Relaxed structures: Pnma CaSc2O4(001) on Fm-3m ZrO2(111)

2 cells of CaSc2O4(001) on 5 of ZrO2(111), with [010] along [1-21]; the film is strained by −0.9% and −4.7% in the plane and +1.7% along its normal. The learned potential PET-MAD placed the film on the substrate, for up to three pairs of terminations. DFT then relaxed up to 6 Å on each side of the interface, with the rest of the substrate held and the rest of the film rigid, and the same atoms of each slab alone.

The interface (16 Ca, 134 O, 32 Sc and 35 Zr atoms), relaxed in r2SCAN+rVV10:
217
Lattice="0 6.2226 0 -8.9815 -3.1113 0 0 0 56" pbc="T T F"
O -8.979 -1.037 6.9
O -5.386 -1.037 6.9
O -7.182 2.074 6.9
O -3.59 2.074 6.9
O -1.793 5.186 6.9
Zr -7.187 -0.008 7.694
Zr -3.594 -0.008 7.694
Zr -5.391 3.103 7.694
Zr -1.798 3.103 7.694
Zr -0.002 6.214 7.694
O -7.183 -2.076 8.434
O -8.979 1.035 8.434
O -5.387 1.035 8.434
O -1.794 1.035 8.434
O -3.591 4.146 8.434
O -7.184 -0.002 9.842
O -3.592 -0.002 9.842
O -5.388 3.109 9.842
O -1.796 3.109 9.842
O 0.001 6.22 9.842
Zr -7.19 -2.076 10.587
Zr -5.393 1.035 10.587
Zr -1.801 1.035 10.587
Zr -3.597 4.146 10.587
Zr -0.004 4.146 10.587
O -5.388 -1.039 11.316
O -7.184 2.072 11.316
O -3.592 2.072 11.316
O 0.001 2.073 11.316
O -1.796 5.184 11.316
O -7.185 -2.074 12.786
O -5.389 1.037 12.786
O -1.796 1.037 12.786
O -3.593 4.148 12.786
O 0 4.148 12.786
Zr -5.389 -1.037 13.519
Zr -7.185 2.074 13.519
Zr -3.593 2.074 13.519
Zr 0 2.074 13.519
Zr -1.796 5.186 13.519
O -7.185 0 14.253
O -3.593 0 14.253
O 0 0 14.253
O -5.389 3.111 14.253
O -1.796 3.111 14.253
O -5.389 -1.037 15.719
O -7.185 2.074 15.719
O -3.593 2.074 15.719
O 0 2.074 15.719
O -1.796 5.186 15.719
Zr -7.185 0 16.453
Zr -3.593 0 16.453
Zr 0 0 16.453
Zr -5.389 3.111 16.453
Zr -1.796 3.111 16.453
O -7.185 -2.074 17.186
O -5.389 1.037 17.186
O -1.796 1.037 17.186
O -3.593 4.148 17.186
O 0 4.148 17.186
O -7.185 0 18.653
O -3.593 0 18.653
O 0 0 18.653
O -5.389 3.111 18.653
O -1.796 3.111 18.653
Zr -7.185 -2.074 19.386
Zr -5.389 1.037 19.386
Zr -1.796 1.037 19.386
Zr -3.593 4.148 19.386
Zr 0 4.148 19.386
O -5.389 -1.037 20.119
O -7.185 2.074 20.119
O -3.593 2.074 20.119
O 0 2.074 20.119
O -1.796 5.186 20.119
O -7.159 -2.119 21.517
O -1.849 0.98 21.582
O -5.407 1.065 21.589
O -3.62 4.12 21.556
O -8.939 1.152 21.659
Zr -5.401 -1.047 22.233
Zr -8.906 -0.948 22.325
Zr -3.58 2.013 22.314
Zr -1.868 5.202 22.327
Zr -7.172 2.098 22.36
O -1.798 3.099 22.888
O -8.924 -2.842 23.138
O -7.116 -0.14 23.09
O -3.685 -0.103 23.079
O -5.422 3.146 23.154
O -3.456 1.897 24.488
O -7.346 1.994 24.49
O -1.617 5.207 24.481
O -0.091 2.43 24.814
Zr -2.018 3.209 25.096
O -4.002 4.274 25.065
Zr -8.877 -2.863 25.248
O -5.418 0.652 25.331
Zr -5.399 2.848 25.304
Zr -3.446 -0.036 25.44
O -6.946 -1.888 25.606
Zr -7.329 0.224 25.658
O -1.691 0.806 26.338
O -8.514 1.938 26.676
O -1.956 3.703 26.898
O -4.433 2.308 27.204
O -3.933 -0.668 27.418
O -6.715 0.421 27.771
O -6.588 3.676 28.214
Ca -1.719 5.36 28.2
Ca -1.748 2.156 28.327
Sc -4.633 3.865 28.517
Sc -4.775 0.753 28.568
Sc -7.749 2.123 28.612
Sc -7.547 -1.01 28.99
O -0.119 0.653 29.035
O -0.114 3.611 29.108
O -2.914 0.667 29.69
O -2.906 3.781 29.709
O -5.307 -0.841 29.979
O -5.199 2.186 30.043
O -7.838 2.163 30.793
O -7.808 -0.96 30.964
Sc -3.403 -0.894 31.076
Sc -3.402 2.205 31.101
Sc -0.253 0.598 31.166
Sc -0.262 3.732 31.154
Ca -6.246 3.705 31.634
Ca -6.263 0.642 31.679
O -1.486 2.173 31.871
O -1.5 5.296 31.865
O -3.961 0.638 32.332
O -3.97 3.769 32.32
O -8.446 -2.484 33.105
O -8.446 0.627 33.105
O -5.981 -0.921 33.557
O -5.981 2.19 33.557
Ca -1.804 0.625 33.792
Ca -1.804 3.736 33.792
Sc -7.887 -0.931 34.331
Sc -4.779 0.635 34.309
Sc -7.887 2.18 34.331
Sc -4.779 3.746 34.309
O -3.39 -0.93 34.676
O -3.39 2.182 34.676
O -0.759 2.194 35.333
O -0.759 5.306 35.333
O -7.409 -2.486 35.759
O -7.409 0.625 35.759
O -4.778 0.637 36.417
O -4.778 3.748 36.417
Sc -3.39 -0.928 36.783
Sc -0.281 0.638 36.761
Sc -3.39 2.183 36.783
Sc -0.281 3.75 36.761
Ca -6.366 -0.919 37.3
Ca -6.366 2.192 37.3
O -2.188 0.628 37.534
O -2.188 3.74 37.534
O -8.705 -0.921 37.987
O -8.705 2.191 37.987
O -4.215 -0.92 38.753
O -4.215 2.191 38.753
O -6.678 0.628 39.205
O -6.678 3.74 39.205
Ca -1.875 2.192 39.44
Ca -1.875 5.304 39.44
Sc -7.88 -0.928 39.956
Sc -4.772 0.638 39.978
Sc -7.88 2.184 39.956
Sc -4.772 3.749 39.978
O -0.288 0.636 40.324
O -0.288 3.748 40.324
O -2.92 0.625 40.978
O -2.92 3.736 40.978
O -5.248 -0.916 41.407
O -5.248 2.195 41.407
O -7.88 -0.93 42.063
O -7.88 2.181 42.063
Sc -3.396 -0.932 42.408
Sc -0.287 0.636 42.431
Sc -3.396 2.18 42.408
Sc -0.287 3.748 42.431
Ca -6.295 0.624 42.949
Ca -6.295 3.736 42.949
O -1.491 2.191 43.181
O -1.491 5.302 43.181
O -3.953 0.627 43.635
O -3.953 3.738 43.635
O -8.446 -2.482 44.373
O -8.446 0.629 44.373
O -5.957 -0.928 44.815
O -5.957 2.183 44.815
Ca -1.759 0.628 45.086
Ca -1.759 3.74 45.086
Sc -7.891 -0.927 45.596
Sc -4.788 0.628 45.598
Sc -7.891 2.185 45.596
Sc -4.788 3.739 45.598
O -3.374 -0.929 45.902
O -3.374 2.183 45.902
O -0.735 2.186 46.648
O -0.735 5.297 46.648
O -7.209 -2.482 46.902
O -7.209 0.629 46.902
Sc -2.975 -0.928 47.897
O -4.577 0.627 47.854
Sc -2.975 2.183 47.897
O -4.577 3.738 47.854
Sc -0.088 0.628 48.222
Sc -0.088 3.739 48.222
Ca -6.213 -0.928 48.317
Ca -6.213 2.183 48.317
O -2.049 0.628 48.694
O -2.049 3.739 48.694
O -8.228 -0.927 49.119
O -8.228 2.184 49.119

The strained slab of Pnma CaSc2O4(001) alone (16 Ca, 64 O and 32 Sc atoms), relaxed in r2SCAN+rVV10:
112
Lattice="0 6.2226 0 -8.9815 -3.1113 0 0 0 34.56" pbc="T T F"
O -3.754 -0.929 6.533
O -3.755 2.182 6.533
O -6.554 0.627 6.958
O -6.554 3.738 6.958
Ca -1.748 2.182 7.325
Ca -1.748 5.293 7.326
Sc -4.593 0.627 7.438
Sc -4.593 3.738 7.438
Sc -7.496 -0.929 7.741
Sc -7.496 2.182 7.741
O -0.108 0.626 7.797
O -0.108 3.737 7.797
O -2.739 0.627 8.739
O -2.739 3.738 8.739
O -5.23 -0.929 9.004
O -5.23 2.182 9.004
O -7.866 -0.93 9.744
O -7.866 2.182 9.744
Sc -3.411 -0.929 10.054
Sc -0.3 0.626 10.054
Sc -3.411 2.182 10.053
Sc -0.299 3.737 10.055
Ca -6.258 0.627 10.569
Ca -6.259 3.738 10.57
O -1.471 2.182 10.822
O -1.471 5.293 10.822
O -3.954 0.627 11.275
O -3.954 3.738 11.275
O -8.453 -2.487 12.016
O -8.453 0.625 12.016
O -5.988 -0.923 12.468
O -5.988 2.188 12.468
Ca -1.811 0.623 12.703
Ca -1.811 3.734 12.703
Sc -7.893 -0.933 13.242
Sc -4.786 0.632 13.22
Sc -7.893 2.178 13.242
Sc -4.786 3.744 13.22
O -3.397 -0.932 13.587
O -3.397 2.179 13.587
O -0.766 2.192 14.244
O -0.766 5.303 14.244
O -7.416 -2.489 14.67
O -7.416 0.623 14.67
O -4.785 0.634 15.328
O -4.785 3.746 15.328
Sc -3.396 -0.931 15.694
Sc -0.288 0.636 15.672
Sc -3.396 2.18 15.694
Sc -0.288 3.747 15.672
Ca -6.372 -0.921 16.211
Ca -6.372 2.19 16.211
O -2.195 0.626 16.445
O -2.195 3.737 16.445
O -8.712 -0.923 16.898
O -8.712 2.188 16.898
O -4.221 -0.923 17.664
O -4.221 2.188 17.664
O -6.685 0.626 18.116
O -6.685 3.737 18.116
Ca -1.882 2.19 18.35
Ca -1.882 5.301 18.35
Sc -7.887 -0.93 18.867
Sc -4.779 0.635 18.889
Sc -7.887 2.181 18.867
Sc -4.779 3.747 18.889
O -0.294 0.634 19.235
O -0.294 3.745 19.235
O -2.926 0.623 19.89
O -2.926 3.734 19.89
O -5.255 -0.919 20.318
O -5.255 2.192 20.318
O -7.887 -0.932 20.974
O -7.887 2.179 20.974
Sc -3.403 -0.934 21.319
Sc -0.294 0.634 21.342
Sc -3.403 2.177 21.319
Sc -0.294 3.745 21.342
Ca -6.302 0.622 21.86
Ca -6.302 3.733 21.86
O -1.498 2.188 22.091
O -1.498 5.3 22.091
O -3.96 0.624 22.546
O -3.96 3.736 22.546
O -8.453 -2.485 23.284
O -8.453 0.627 23.284
O -5.964 -0.931 23.726
O -5.964 2.181 23.726
Ca -1.766 0.626 23.997
Ca -1.766 3.737 23.997
Sc -7.898 -0.929 24.507
Sc -4.795 0.626 24.509
Sc -7.898 2.182 24.507
Sc -4.795 3.737 24.509
O -3.381 -0.931 24.813
O -3.381 2.18 24.813
O -0.742 2.183 25.559
O -0.742 5.294 25.559
O -7.216 -2.485 25.813
O -7.216 0.626 25.813
Sc -2.982 -0.93 26.808
O -4.584 0.624 26.765
Sc -2.982 2.181 26.808
O -4.584 3.735 26.765
Sc -0.095 0.625 27.133
Sc -0.095 3.737 27.133
Ca -6.22 -0.931 27.228
Ca -6.22 2.18 27.228
O -2.056 0.625 27.605
O -2.056 3.737 27.605
O -8.235 -0.93 28.03
O -8.235 2.182 28.03
